Relaxed structures from a DFT study of an O vacancy in amorphous In-Ga-Zn oxide (In:Ga:Zn = 1:1:4)

They can include metastable forms and reference structures, such as a clean host or a free molecule. Learned potentials proposed many of the starting structures, and made any amorphous part.

A periodic cell (Ga12In12O83Zn48, charge +2), relaxed in r2SCAN:
155
Lattice="12.551 0 0 0 12.551 0 0 0 12.551" pbc="T T T"
Zn 12.135 3.056 0
O 0.582 8.761 0.134
O 6.955 9.298 0.058
O 0.698 4.559 0.322
O 10.463 6.107 0.408
In 0.123 6.644 0.415
In 7.029 5.924 0.602
O 8.748 11.994 0.572
Zn 1.807 10.185 0.677
O 5.643 11.979 0.688
Zn 3.792 0.038 0.809
Zn 3.953 5.78 0.804
O 0.072 11.414 0.825
O 10.447 2.69 0.865
Zn 2.113 3.305 0.869
O 5.654 2.316 0.956
O 8.015 4.311 1.437
O 10.001 9.654 1.405
Zn 9.556 1.123 1.485
O 2.764 1.606 1.492
Zn 9.956 4.531 1.512
Zn 9.948 7.694 1.535
Zn 1.136 0.398 1.573
Zn 11.979 9.727 1.723
O 5.404 6.451 1.826
O 3.262 4.393 1.948
O 8.106 7.273 1.909
O 2.672 11.356 1.914
Ga 7.029 2.932 2.077
Zn 6.871 8.835 2.062
O 11.905 7.65 2.185
Ga 9.114 11.042 2.178
Zn 6.481 12.382 2.436
O 7.874 1.342 2.534
In 4.237 2.515 2.723
O 7.474 10.675 2.955
O 10.058 12.416 2.971
O 4.913 0.539 3.275
O 10.212 5.104 3.411
O 0.875 0.562 3.526
O 5.965 3.415 3.502
Zn 2.438 4.994 3.525
Zn 8.495 6.268 3.586
O 5.731 8.457 3.598
Ga 5.415 6.613 3.683
O 0.019 10.45 3.692
In 2.051 11.143 3.85
Zn 11.737 12.298 3.888
In 11.649 6.767 4.022
Zn 8.935 0.834 4.373
O 2.99 3.145 4.364
O 0.948 5.789 4.44
O 9.749 7.499 4.438
O 6.903 5.955 4.553
O 3.792 6.145 4.561
Zn 4.497 9.345 4.644
O 2.645 9.292 4.689
Zn 1.902 1.635 4.772
Zn 9.825 3.932 4.891
Zn 7.179 10.543 4.938
Ga 4.763 0.162 5.041
Zn 6.577 2.824 5.21
O 8.563 2.481 5.312
Zn 2.179 7.504 5.327
O 2.935 12.46 5.29
O 11.672 3.296 5.375
Ga 12.242 9.833 5.425
O 5.296 10.964 5.401
O 10.905 0.458 5.535
O 10.418 10.055 5.548
Zn 3.898 4.393 5.635
O 0.044 8.036 5.552
O 8.205 12.06 5.641
Ga 9.344 8.593 5.801
O 5.721 1.306 6.061
In 0.439 4.649 6.13
O 7.586 9.049 6.096
Ga 11.872 1.735 6.362
Zn 7.127 5.445 6.376
O 5.617 4.119 6.502
Zn 9.904 11.642 6.521
O 1.135 1.493 6.638
O 8.992 4.632 6.676
O 0.465 10.94 6.712
O 2.298 4.185 6.856
Zn 7.191 0.456 6.985
Zn 1.926 12.195 7
Zn 9.193 2.764 7.275
O 2.145 7.267 7.329
Zn 4.698 10.751 7.302
O 9.686 7.879 7.44
O 4.966 8.837 7.381
O 11.935 5.788 7.545
Zn 0.181 7.661 7.506
Zn 9.908 6.016 7.581
Ga 6.734 8.308 7.582
O 11.074 2.255 7.957
O 7.033 6.551 7.952
Zn 2.142 2.602 8.077
O 6.095 11.907 8.152
O 8.346 1.37 8.348
Ga 5.079 3.831 8.252
Zn 2.364 5.592 8.264
O 3.296 11.748 8.317
O 10.227 11.175 8.394
O 4.014 2.358 8.532
Zn 3.609 8.081 8.502
Zn 12.271 10.851 8.49
O 11.926 8.886 8.751
O 4.154 5.308 8.853
Zn 4.668 0.598 8.988
In 9.751 9.177 9.018
O 7.458 9.193 9.132
O 6.545 3.992 9.429
Zn 9.377 0.021 9.479
O 1.128 1.616 9.482
O 1.243 4.605 9.487
Zn 7.776 5.569 9.5
Ga 6.673 10.859 9.53
Ga 11.871 1.91 9.576
O 9.753 5.739 9.578
Zn 7.314 2.248 9.718
In 11.809 5.196 9.664
O 2.356 8.834 9.815
O 4.942 7.744 10.319
In 2.948 10.866 10.284
O 0.569 11.014 10.274
Zn 5.128 5.867 10.357
O 5.135 10.724 10.448
O 5.721 1.297 10.544
O 10.863 0.687 10.588
In 0.34 8.825 10.6
O 8.022 11.588 10.558
O 11.353 3.357 10.661
O 12.223 6.824 10.896
Zn 6.734 8.263 10.901
O 9.816 8.871 11.048
Ga 2.014 1.526 11.113
Zn 2.008 4.903 11.187
O 7.692 6.569 11.254
Zn 9.776 6.877 11.266
O 3.065 0.089 11.43
Zn 3.325 8.019 11.415
O 8.06 2.093 11.514
Zn 9.859 2.383 11.495
O 2.944 3.115 11.519
In 5.061 2.953 11.633
Zn 12.213 12.153 11.643
In 7.064 0.333 12.016
O 5.331 4.975 12.029
Zn 8.797 10.162 12.098
O 2.549 6.452 12.207
O 3.386 9.773 12.218
O 0.578 1.397 12.316
Zn 5.256 10.254 12.359

A periodic cell (Ga12In12O83Zn48, charge +2), relaxed in HSE06:
155
Lattice="12.551 0 0 0 12.551 0 0 0 12.551" pbc="T T T"
O 0.575 8.759 0.135
O 6.942 9.297 0.051
O 0.689 4.573 0.337
O 10.456 6.115 0.406
In 0.102 6.649 0.416
In 7.024 5.911 0.606
O 8.739 12.001 0.572
Zn 1.81 10.19 0.666
O 5.649 11.999 0.668
Zn 3.789 0.04 0.805
Zn 3.956 5.759 0.811
O 0.083 11.415 0.818
O 10.447 2.695 0.86
Zn 2.109 3.306 0.87
O 5.639 2.325 0.974
O 8.003 4.302 1.428
O 9.991 9.663 1.413
Zn 9.545 1.135 1.497
O 2.768 1.608 1.492
Zn 9.943 4.535 1.52
Zn 9.943 7.699 1.539
Zn 1.141 0.4 1.571
Zn 11.968 9.731 1.703
O 5.412 6.426 1.825
O 8.104 7.265 1.906
O 2.675 11.353 1.916
O 3.249 4.385 1.956
Ga 7.017 2.934 2.083
Zn 6.875 8.831 2.058
O 11.901 7.641 2.182
Ga 9.106 11.056 2.173
Zn 6.478 12.394 2.421
O 7.869 1.351 2.537
In 4.229 2.518 2.728
O 7.476 10.684 2.956
O 10.051 12.423 2.971
O 4.914 0.547 3.273
O 10.204 5.107 3.416
O 0.871 0.559 3.52
O 5.955 3.408 3.504
Zn 2.428 4.988 3.536
Zn 8.491 6.284 3.596
O 5.705 8.449 3.566
Ga 5.409 6.61 3.677
O 0.022 10.454 3.698
In 2.041 11.146 3.834
Zn 11.733 12.296 3.887
In 11.65 6.766 4.012
Zn 8.939 0.83 4.388
O 2.989 3.138 4.364
O 0.914 5.766 4.435
O 9.766 7.487 4.459
O 6.894 5.97 4.556
O 3.783 6.144 4.555
Zn 4.498 9.371 4.605
O 2.647 9.304 4.664
Zn 1.902 1.625 4.769
Zn 9.836 3.935 4.902
Zn 7.19 10.553 4.947
Ga 4.762 0.157 5.03
Zn 6.574 2.816 5.208
O 8.567 2.483 5.315
Zn 2.19 7.525 5.34
O 2.936 12.444 5.272
O 11.681 3.294 5.395
Ga 12.253 9.825 5.423
O 5.3 10.965 5.395
O 10.919 0.452 5.54
O 0.056 8.031 5.546
Zn 3.894 4.393 5.635
O 10.432 10.042 5.556
O 8.217 12.058 5.66
Ga 9.355 8.589 5.81
O 5.726 1.291 6.045
In 0.43 4.658 6.133
O 7.596 9.043 6.087
Ga 11.88 1.73 6.367
Zn 7.122 5.444 6.377
O 5.612 4.116 6.5
Zn 9.922 11.631 6.52
O 1.138 1.474 6.633
O 8.997 4.636 6.68
O 0.47 10.916 6.722
O 2.276 4.179 6.85
Zn 7.189 0.459 6.991
Zn 1.933 12.169 6.982
Zn 9.197 2.762 7.274
O 2.156 7.263 7.336
Zn 4.71 10.754 7.304
O 4.982 8.847 7.404
Zn 0.19 7.658 7.505
O 9.689 7.889 7.452
O 11.941 5.785 7.552
Zn 9.915 6.021 7.587
Ga 6.745 8.316 7.579
O 7.047 6.564 7.945
O 11.076 2.236 7.954
Zn 2.159 2.577 8.054
O 6.096 11.912 8.16
Ga 5.085 3.832 8.251
Zn 2.366 5.574 8.261
O 3.296 11.743 8.317
O 8.341 1.379 8.357
O 10.225 11.162 8.403
O 4.027 2.354 8.514
Zn 3.628 8.071 8.513
Zn 12.268 10.826 8.498
O 4.157 5.301 8.849
O 11.93 8.867 8.773
Zn 4.667 0.596 9.001
In 9.76 9.174 9.027
O 7.461 9.202 9.127
O 6.56 4 9.402
Zn 9.381 0.025 9.475
O 1.126 1.639 9.485
O 1.232 4.638 9.505
Zn 7.784 5.572 9.489
Ga 6.675 10.857 9.527
Ga 11.873 1.927 9.574
O 9.763 5.744 9.583
Zn 7.307 2.261 9.73
In 11.811 5.216 9.674
O 2.366 8.841 9.819
O 4.942 7.729 10.327
In 2.951 10.868 10.279
O 0.577 11 10.278
Zn 5.121 5.853 10.362
O 5.133 10.73 10.435
O 10.873 0.698 10.581
O 5.714 1.319 10.562
O 11.348 3.37 10.649
In 0.369 8.815 10.602
O 8.015 11.593 10.555
O 12.244 6.828 10.905
Zn 6.737 8.254 10.894
O 9.775 8.86 11.042
Ga 2.01 1.535 11.111
Zn 1.994 4.917 11.204
O 7.67 6.55 11.261
Zn 9.747 6.871 11.272
O 3.052 0.091 11.416
Zn 3.333 8.028 11.421
O 8.069 2.074 11.511
Zn 9.868 2.37 11.499
O 2.939 3.118 11.524
Zn 12.232 12.159 11.633
In 5.039 2.942 11.665
In 7.071 0.333 12.001
O 5.333 4.953 12.027
Zn 8.776 10.16 12.1
O 2.568 6.458 12.214
O 3.387 9.789 12.207
O 0.581 1.417 12.315
Zn 5.258 10.273 12.345
Zn 12.128 3.074 12.535

A periodic cell (Ga12In12O83Zn48, charge +2), relaxed in r2SCAN:
155
Lattice="12.551 0 0 0 12.551 0 0 0 12.551" pbc="T T T"
Zn 12.148 3.05 0.075
O 0.624 8.67 0.132
O 6.948 9.282 0.051
O 10.429 6.09 0.396
In 0.124 6.554 0.407
In 7.056 5.908 0.596
O 8.734 12 0.591
Zn 3.982 5.767 0.744
Zn 1.81 10.138 0.685
O 5.634 11.967 0.689
Zn 3.784 0.033 0.821
Zn 2.102 3.396 0.836
O 0.539 4.528 0.781
O 0.077 11.354 0.83
O 10.419 2.666 0.89
O 5.684 2.279 0.993
O 2.754 1.633 1.434
O 9.981 9.653 1.391
Zn 9.536 1.114 1.524
O 8.015 4.31 1.494
Zn 9.976 4.516 1.533
Zn 9.939 7.683 1.507
Zn 1.135 0.391 1.566
Zn 11.972 9.688 1.732
O 5.409 6.478 1.786
O 3.325 4.399 1.927
O 8.103 7.269 1.914
O 2.657 11.349 1.907
Ga 7.026 2.934 2.134
Zn 6.855 8.821 2.058
O 11.874 7.649 2.173
Ga 9.1 11.034 2.188
Zn 6.462 12.379 2.445
O 7.86 1.335 2.591
In 4.21 2.501 2.708
O 7.459 10.67 2.962
O 10.043 12.399 3
O 4.881 0.526 3.276
O 10.199 5.101 3.431
O 0.869 0.555 3.519
O 5.925 3.405 3.537
Zn 2.402 4.991 3.456
Zn 8.48 6.265 3.595
O 5.715 8.452 3.595
Ga 5.399 6.61 3.652
O 0.007 10.45 3.714
In 2.043 11.145 3.85
Zn 11.73 12.3 3.904
In 11.636 6.766 4.01
O 2.942 3.141 4.321
Zn 8.918 0.835 4.403
O 0.944 5.794 4.416
O 3.771 6.142 4.514
O 9.738 7.476 4.477
O 6.876 5.945 4.553
O 2.646 9.295 4.676
Zn 4.502 9.345 4.663
Zn 1.875 1.633 4.787
Zn 9.793 3.942 4.912
Zn 7.17 10.551 4.945
Ga 4.74 0.172 5.048
Zn 6.554 2.836 5.246
O 8.539 2.489 5.345
Zn 2.178 7.497 5.277
O 2.913 12.465 5.307
O 11.632 3.3 5.414
Ga 12.241 9.832 5.445
O 5.287 10.977 5.407
O 10.893 0.46 5.555
Zn 3.896 4.378 5.557
O 0.049 8.033 5.55
O 10.416 10.034 5.6
O 8.195 12.057 5.671
Ga 9.328 8.581 5.825
O 5.703 1.31 6.071
In 0.451 4.635 6.096
O 7.567 9.046 6.093
Ga 11.844 1.741 6.401
Zn 7.084 5.454 6.386
Zn 9.898 11.639 6.541
O 5.544 4.149 6.555
O 1.111 1.521 6.658
O 8.952 4.648 6.71
O 0.459 10.942 6.736
O 2.327 4.194 6.8
Zn 7.168 0.456 7.005
Zn 1.907 12.222 7.026
Zn 9.172 2.774 7.304
O 2.183 7.301 7.303
Zn 4.679 10.768 7.304
O 4.959 8.854 7.364
O 11.964 5.789 7.528
Zn 0.205 7.663 7.498
O 9.595 7.851 7.476
Zn 9.969 6.004 7.561
Ga 6.724 8.316 7.586
O 11.054 2.257 8.003
O 6.917 6.544 7.978
Zn 2.068 2.665 8.138
Zn 2.397 5.62 8.146
O 6.069 11.914 8.174
Ga 5.002 3.781 8.289
O 3.266 11.72 8.338
O 8.32 1.376 8.367
O 10.22 11.174 8.418
O 3.951 2.303 8.516
Zn 3.616 8.138 8.514
Zn 12.267 10.832 8.511
O 11.916 8.857 8.751
Zn 4.621 0.572 9.029
In 9.743 9.176 9.026
O 7.447 9.199 9.133
O 3.969 5.093 9.173
O 1.259 4.496 9.334
O 6.523 4.023 9.393
Zn 7.845 5.557 9.424
Zn 9.352 0.023 9.494
O 1.106 1.558 9.513
Ga 6.653 10.858 9.544
Ga 11.857 1.884 9.62
O 9.79 5.689 9.562
Zn 7.286 2.272 9.729
In 11.86 5.137 9.654
O 2.338 8.805 9.822
Zn 5.35 5.848 10.302
O 4.946 7.697 10.267
In 2.921 10.831 10.306
O 0.546 10.97 10.302
O 5.111 10.692 10.453
O 10.835 0.667 10.618
O 5.705 1.3 10.556
In 0.321 8.776 10.613
O 8.005 11.577 10.575
O 11.393 3.342 10.722
Zn 2.491 4.867 10.76
O 12.217 6.764 10.886
Zn 6.726 8.264 10.892
Ga 1.985 1.486 11.149
O 9.815 8.845 11.051
O 7.669 6.543 11.211
Zn 9.793 6.841 11.239
O 3.052 0.054 11.442
Zn 3.327 7.949 11.396
O 8.055 2.097 11.504
Zn 9.861 2.379 11.532
O 2.936 3.08 11.521
In 5.058 2.921 11.695
Zn 12.182 12.116 11.664
In 7.065 0.336 12.031
O 5.38 4.938 12.017
O 2.579 6.297 12.062
Zn 8.792 10.142 12.112
O 3.388 9.695 12.228
O 0.54 1.361 12.336
Zn 5.241 10.239 12.37

A periodic cell (Ga12In12O83Zn48, charge +2), relaxed in HSE06:
155
Lattice="12.551 0 0 0 12.551 0 0 0 12.551" pbc="T T T"
O 6.934 9.281 0.045
Zn 12.135 3.067 0.059
O 0.616 8.667 0.136
O 10.421 6.098 0.396
In 0.093 6.559 0.409
In 7.049 5.895 0.604
O 8.723 12.007 0.591
Zn 1.815 10.143 0.675
O 5.639 11.986 0.669
Zn 3.781 0.037 0.819
Zn 2.097 3.399 0.837
O 0.538 4.543 0.752
Zn 3.985 5.746 0.754
O 0.088 11.355 0.824
O 10.415 2.671 0.883
O 5.666 2.288 1.008
O 2.756 1.637 1.436
O 9.969 9.662 1.395
Zn 9.523 1.126 1.534
O 8.002 4.301 1.486
Zn 9.96 4.519 1.542
Zn 9.93 7.689 1.513
Zn 1.139 0.395 1.564
Zn 11.96 9.691 1.709
O 5.416 6.455 1.79
O 3.308 4.393 1.938
O 8.099 7.261 1.913
O 2.661 11.348 1.91
Ga 7.012 2.935 2.139
Zn 6.857 8.816 2.056
O 11.865 7.643 2.172
Ga 9.092 11.048 2.183
Zn 6.459 12.39 2.429
O 7.854 1.344 2.593
In 4.201 2.505 2.713
O 7.46 10.678 2.963
O 10.036 12.405 2.998
O 4.881 0.536 3.273
O 10.191 5.105 3.436
O 0.864 0.554 3.513
O 5.916 3.399 3.538
Zn 2.396 4.987 3.474
Zn 8.476 6.28 3.606
O 5.695 8.444 3.569
Ga 5.394 6.606 3.65
O 0.01 10.456 3.721
In 2.031 11.149 3.836
Zn 11.725 12.299 3.901
In 11.636 6.767 4.002
O 2.943 3.135 4.324
Zn 8.918 0.831 4.415
O 0.912 5.778 4.417
O 3.764 6.141 4.515
O 9.753 7.464 4.498
O 6.868 5.955 4.556
O 2.646 9.305 4.649
Zn 4.499 9.371 4.619
Zn 1.874 1.624 4.783
Zn 9.805 3.943 4.923
Ga 4.739 0.166 5.036
Zn 7.18 10.557 4.953
Zn 6.55 2.826 5.243
O 8.541 2.49 5.346
Zn 2.184 7.518 5.292
O 2.914 12.449 5.289
O 11.642 3.297 5.431
Ga 12.25 9.827 5.443
O 5.29 10.976 5.399
O 0.058 8.031 5.546
O 10.907 0.454 5.56
Zn 3.89 4.376 5.564
O 10.428 10.025 5.602
O 8.206 12.055 5.686
Ga 9.34 8.579 5.834
O 5.707 1.295 6.056
In 0.437 4.645 6.1
O 7.581 9.04 6.088
Ga 11.853 1.734 6.403
Zn 7.082 5.452 6.389
Zn 9.915 11.628 6.539
O 5.541 4.146 6.557
O 1.115 1.502 6.654
O 8.961 4.649 6.713
O 0.463 10.92 6.746
O 2.301 4.188 6.796
Zn 7.167 0.46 7.009
Zn 1.914 12.197 7.008
Zn 9.179 2.769 7.301
O 2.191 7.296 7.313
Zn 4.691 10.77 7.304
O 4.975 8.863 7.386
O 11.968 5.786 7.536
Zn 0.207 7.661 7.497
O 9.616 7.863 7.484
Zn 9.971 6.009 7.571
Ga 6.735 8.323 7.584
O 11.057 2.235 7.998
O 6.943 6.557 7.97
Zn 2.083 2.643 8.119
Zn 2.386 5.603 8.146
O 6.073 11.917 8.179
Ga 5.006 3.788 8.292
O 3.268 11.717 8.337
O 8.315 1.385 8.374
O 10.219 11.16 8.425
O 3.966 2.305 8.504
Zn 3.635 8.126 8.523
Zn 12.265 10.808 8.52
O 11.923 8.841 8.777
Zn 4.623 0.572 9.033
In 9.753 9.173 9.035
O 7.452 9.207 9.128
O 3.97 5.095 9.164
O 6.529 4.031 9.381
O 1.246 4.521 9.352
Zn 7.847 5.558 9.421
Zn 9.358 0.025 9.49
O 1.105 1.58 9.517
Ga 6.655 10.857 9.539
Ga 11.861 1.901 9.618
O 9.796 5.694 9.569
Zn 7.28 2.283 9.739
In 11.86 5.158 9.668
O 2.352 8.816 9.825
Zn 5.333 5.832 10.322
O 4.954 7.685 10.27
In 2.927 10.835 10.299
O 0.558 10.957 10.307
O 5.111 10.698 10.44
O 10.845 0.677 10.61
O 5.699 1.317 10.569
In 0.356 8.766 10.616
O 7.999 11.582 10.57
O 11.383 3.354 10.706
Zn 2.487 4.871 10.768
O 12.235 6.77 10.895
Zn 6.734 8.255 10.884
O 9.769 8.833 11.045
Ga 1.984 1.494 11.149
O 7.649 6.524 11.223
Zn 9.763 6.835 11.245
O 3.038 0.054 11.432
Zn 3.343 7.96 11.397
O 8.06 2.079 11.501
Zn 9.867 2.362 11.533
O 2.939 3.08 11.524
In 5.043 2.909 11.719
Zn 12.205 12.123 11.654
In 7.07 0.332 12.013
O 5.385 4.913 12.024
O 2.615 6.303 12.057
Zn 8.772 10.139 12.115
O 3.389 9.711 12.217
O 0.544 1.38 12.334
Zn 5.243 10.257 12.355

A periodic cell (Ga12In12O83Zn48, charge +2), relaxed in r2SCAN:
155
Lattice="12.551 0 0 0 12.551 0 0 0 12.551" pbc="T T T"
O 6.894 9.277 0.047
O 0.559 8.75 0.145
O 0.639 4.529 0.294
O 10.423 6.096 0.414
In 0.12 6.623 0.418
In 6.995 5.949 0.531
O 8.924 11.848 0.511
O 5.619 11.999 0.624
Zn 3.78 0.096 0.736
Zn 1.792 10.186 0.678
O 5.476 2.465 0.814
Zn 3.919 5.75 0.764
Zn 2.058 3.288 0.867
O 8.085 4.167 0.868
O 0.065 11.398 0.87
O 10.451 2.758 0.977
Zn 9.654 1.059 1.361
O 2.755 1.615 1.5
Zn 9.935 7.668 1.548
Zn 1.142 0.4 1.588
Zn 9.954 4.595 1.62
O 10.052 9.582 1.64
O 7.734 1.248 1.78
Ga 7.004 2.931 1.762
O 5.392 6.36 1.808
Zn 12 9.69 1.77
O 3.19 4.414 1.942
O 8.071 7.226 1.903
O 2.683 11.378 1.891
Zn 6.841 8.835 2.035
O 11.933 7.584 2.198
Ga 9.133 11.031 2.189
Zn 6.428 12.332 2.396
In 4.263 2.579 2.667
O 7.461 10.694 2.933
O 10.002 12.486 2.999
O 4.948 0.606 3.251
O 6.138 3.394 3.312
O 0.862 0.576 3.534
Zn 2.396 4.996 3.536
O 10.126 5.149 3.453
O 5.673 8.45 3.545
Zn 8.445 6.367 3.658
Ga 5.373 6.612 3.653
O 0.025 10.469 3.741
In 2.07 11.139 3.832
Zn 11.733 12.303 3.888
In 11.643 6.806 4.061
O 3.038 3.144 4.349
O 0.917 5.787 4.474
O 9.746 7.531 4.479
Zn 9.13 0.79 4.553
O 6.846 5.958 4.554
O 3.763 6.146 4.553
O 2.661 9.301 4.697
Zn 4.528 9.325 4.728
Zn 1.911 1.651 4.763
Zn 9.82 3.937 4.905
Zn 7.18 10.574 4.923
Ga 4.755 0.19 5.007
Zn 6.589 2.825 5.084
O 8.569 2.471 5.228
Zn 2.155 7.526 5.326
O 2.933 12.468 5.274
O 11.658 3.292 5.379
O 5.302 10.998 5.386
Ga 12.238 9.874 5.483
O 10.925 0.438 5.598
Zn 3.865 4.414 5.649
O 0.035 8.071 5.576
O 10.411 10.084 5.6
O 8.216 12.039 5.684
Ga 9.331 8.631 5.836
O 5.736 1.343 5.991
O 7.551 9.046 6.057
In 0.404 4.655 6.167
Ga 11.869 1.758 6.418
Zn 7.073 5.443 6.376
O 5.606 4.08 6.453
O 1.135 1.507 6.634
Zn 9.885 11.636 6.636
O 8.943 4.63 6.664
O 0.43 10.961 6.795
O 2.273 4.173 6.859
Zn 7.148 0.471 6.971
Zn 1.903 12.205 6.99
Zn 9.171 2.783 7.282
O 2.12 7.27 7.316
O 4.928 8.864 7.298
Zn 4.674 10.799 7.295
O 11.884 5.814 7.546
Zn 0.163 7.683 7.532
O 9.605 7.881 7.47
Zn 9.863 6.018 7.579
Ga 6.698 8.331 7.556
O 6.963 6.566 7.937
O 11.061 2.365 7.978
Zn 2.112 2.607 8.111
Ga 5.078 3.78 8.207
O 6.051 11.95 8.156
O 8.358 1.341 8.272
Zn 2.36 5.604 8.254
O 3.258 11.757 8.313
Zn 3.578 8.13 8.46
O 10.153 11.183 8.481
O 3.993 2.345 8.613
Zn 12.195 10.904 8.578
O 4.158 5.273 8.774
O 11.879 8.898 8.768
In 9.707 9.189 9.041
Zn 4.616 0.559 9.13
O 7.404 9.22 9.109
O 6.538 3.955 9.402
O 1.017 1.738 9.504
O 1.202 4.67 9.476
Zn 7.72 5.58 9.472
Ga 6.63 10.897 9.53
Zn 7.319 2.205 9.647
O 9.695 5.713 9.577
Zn 9.325 0.098 9.656
Ga 11.722 1.937 9.657
In 11.757 5.181 9.664
O 2.312 8.791 9.794
Zn 5.075 5.912 10.27
O 4.888 7.779 10.257
In 2.875 10.852 10.264
O 0.613 10.969 10.315
O 5.059 10.708 10.384
O 11.022 0.474 10.469
O 5.791 1.314 10.581
In 0.313 8.8 10.607
O 7.942 11.575 10.61
O 11.165 3.405 10.73
O 12.127 6.822 10.91
Zn 6.679 8.285 10.857
Ga 1.94 1.537 11.086
O 9.773 8.866 11.072
O 8.407 1.822 11.204
Zn 1.934 4.909 11.196
O 7.66 6.604 11.203
O 3.087 0.153 11.325
Zn 9.768 6.883 11.257
Zn 3.287 8.019 11.396
In 4.951 3.006 11.453
O 2.857 3.138 11.497
Zn 12.196 12.1 11.683
Zn 9.447 3.201 11.843
O 5.271 5.024 11.938
Zn 8.72 10.169 12.028
In 7.167 0.423 12.142
O 2.493 6.465 12.208
O 3.348 9.782 12.188
O 0.566 1.381 12.35
Zn 5.221 10.294 12.303
Zn 12.069 2.999 12.507

A periodic cell (Ga12In12O83Zn48, charge +2), relaxed in HSE06:
155
Lattice="12.551 0 0 0 12.551 0 0 0 12.551" pbc="T T T"
O 6.919 9.302 0.04
O 0.553 8.766 0.121
O 0.667 4.584 0.321
O 10.431 6.123 0.397
In 0.074 6.657 0.402
In 7.005 5.924 0.594
O 8.717 12.009 0.562
Zn 1.787 10.198 0.652
O 5.627 12.006 0.656
Zn 3.767 0.049 0.789
O 10.426 2.704 0.847
Zn 3.935 5.768 0.8
O 0.059 11.423 0.807
Zn 2.087 3.316 0.856
O 5.615 2.333 0.963
O 7.979 4.311 1.414
O 9.968 9.672 1.402
Zn 9.524 1.144 1.485
O 2.744 1.617 1.477
Zn 9.92 4.542 1.508
Zn 9.92 7.708 1.528
Zn 1.119 0.408 1.556
Zn 11.946 9.739 1.692
O 5.391 6.436 1.814
O 3.226 4.394 1.944
O 8.082 7.276 1.898
O 2.654 11.362 1.901
Zn 6.852 8.84 2.05
Ga 6.994 2.943 2.071
O 11.878 7.65 2.169
Ga 9.083 11.066 2.163
Zn 6.453 12.402 2.409
O 7.847 1.359 2.524
In 4.205 2.525 2.716
O 7.453 10.693 2.946
O 10.03 12.432 2.96
O 4.889 0.555 3.261
O 10.18 5.116 3.404
O 0.849 0.568 3.505
O 5.931 3.416 3.492
Zn 2.405 4.998 3.524
Zn 8.469 6.294 3.588
O 5.681 8.456 3.555
Ga 5.387 6.617 3.666
O 0 10.463 3.687
In 2.02 11.156 3.82
Zn 11.712 12.305 3.875
In 11.629 6.776 3.999
Zn 8.913 0.84 4.374
O 2.965 3.147 4.352
O 0.892 5.775 4.423
O 6.871 5.976 4.546
O 3.761 6.152 4.543
O 9.745 7.494 4.451
Zn 4.476 9.38 4.597
O 2.625 9.314 4.651
Zn 1.878 1.633 4.756
Zn 9.813 3.943 4.89
Zn 7.169 10.563 4.937
Ga 4.739 0.166 5.019
Zn 6.55 2.826 5.197
O 8.543 2.492 5.302
Zn 2.168 7.534 5.328
O 2.913 12.453 5.259
O 11.658 3.303 5.383
Ga 12.235 9.834 5.413
O 5.279 10.974 5.385
O 10.898 0.462 5.527
O 0.035 8.04 5.533
O 10.414 10.05 5.548
Zn 3.871 4.401 5.624
O 8.196 12.069 5.648
Ga 9.335 8.599 5.8
O 5.705 1.299 6.033
In 0.407 4.667 6.121
O 7.576 9.053 6.075
Ga 11.857 1.739 6.354
Zn 7.1 5.451 6.367
O 5.588 4.125 6.491
Zn 9.902 11.641 6.507
O 1.116 1.484 6.621
O 8.974 4.645 6.668
O 0.451 10.926 6.712
O 2.254 4.189 6.838
Zn 7.168 0.466 6.981
Zn 1.912 12.18 6.971
Zn 9.174 2.77 7.262
O 2.135 7.272 7.324
Zn 4.688 10.764 7.293
O 9.662 7.898 7.443
O 4.96 8.857 7.39
O 11.918 5.795 7.54
Zn 0.167 7.668 7.492
Zn 9.891 6.03 7.575
Ga 6.724 8.325 7.565
O 11.052 2.242 7.942
O 7.023 6.573 7.933
Zn 2.136 2.589 8.044
Ga 5.062 3.839 8.242
Zn 2.342 5.584 8.249
O 6.074 11.92 8.151
O 8.318 1.387 8.346
O 3.274 11.752 8.306
O 10.201 11.173 8.391
O 4.005 2.361 8.503
Zn 3.604 8.083 8.5
Zn 12.245 10.837 8.486
O 4.13 5.303 8.846
O 11.907 8.878 8.759
Zn 4.643 0.604 8.994
In 9.737 9.185 9.015
O 7.438 9.21 9.115
O 6.54 4.008 9.389
Zn 9.358 0.033 9.463
O 1.104 1.647 9.473
O 1.209 4.645 9.492
Zn 7.76 5.58 9.478
Ga 6.652 10.865 9.517
Ga 11.851 1.933 9.561
O 9.739 5.75 9.571
Zn 7.285 2.269 9.72
In 11.788 5.222 9.661
O 2.341 8.851 9.806
O 4.919 7.74 10.313
In 2.928 10.876 10.267
O 0.553 11.009 10.267
Zn 5.09 5.864 10.356
O 5.111 10.736 10.425
O 7.993 11.601 10.545
O 10.85 0.705 10.569
O 5.691 1.328 10.553
O 11.325 3.377 10.636
In 0.343 8.825 10.59
O 12.209 6.838 10.892
Zn 6.714 8.262 10.88
O 9.755 8.871 11.03
Ga 1.989 1.543 11.098
Zn 1.976 4.924 11.188
O 7.651 6.561 11.249
Zn 9.73 6.88 11.257
O 3.031 0.1 11.402
Zn 3.31 8.038 11.408
O 8.047 2.083 11.501
Zn 9.847 2.376 11.487
O 2.919 3.126 11.511
Zn 12.209 12.167 11.622
In 5.018 2.951 11.655
In 7.049 0.341 11.991
O 5.315 4.962 12.016
Zn 8.754 10.165 12.091
O 2.552 6.463 12.196
O 3.365 9.797 12.196
O 0.559 1.425 12.3
Zn 5.235 10.279 12.335
Zn 12.107 3.083 12.52
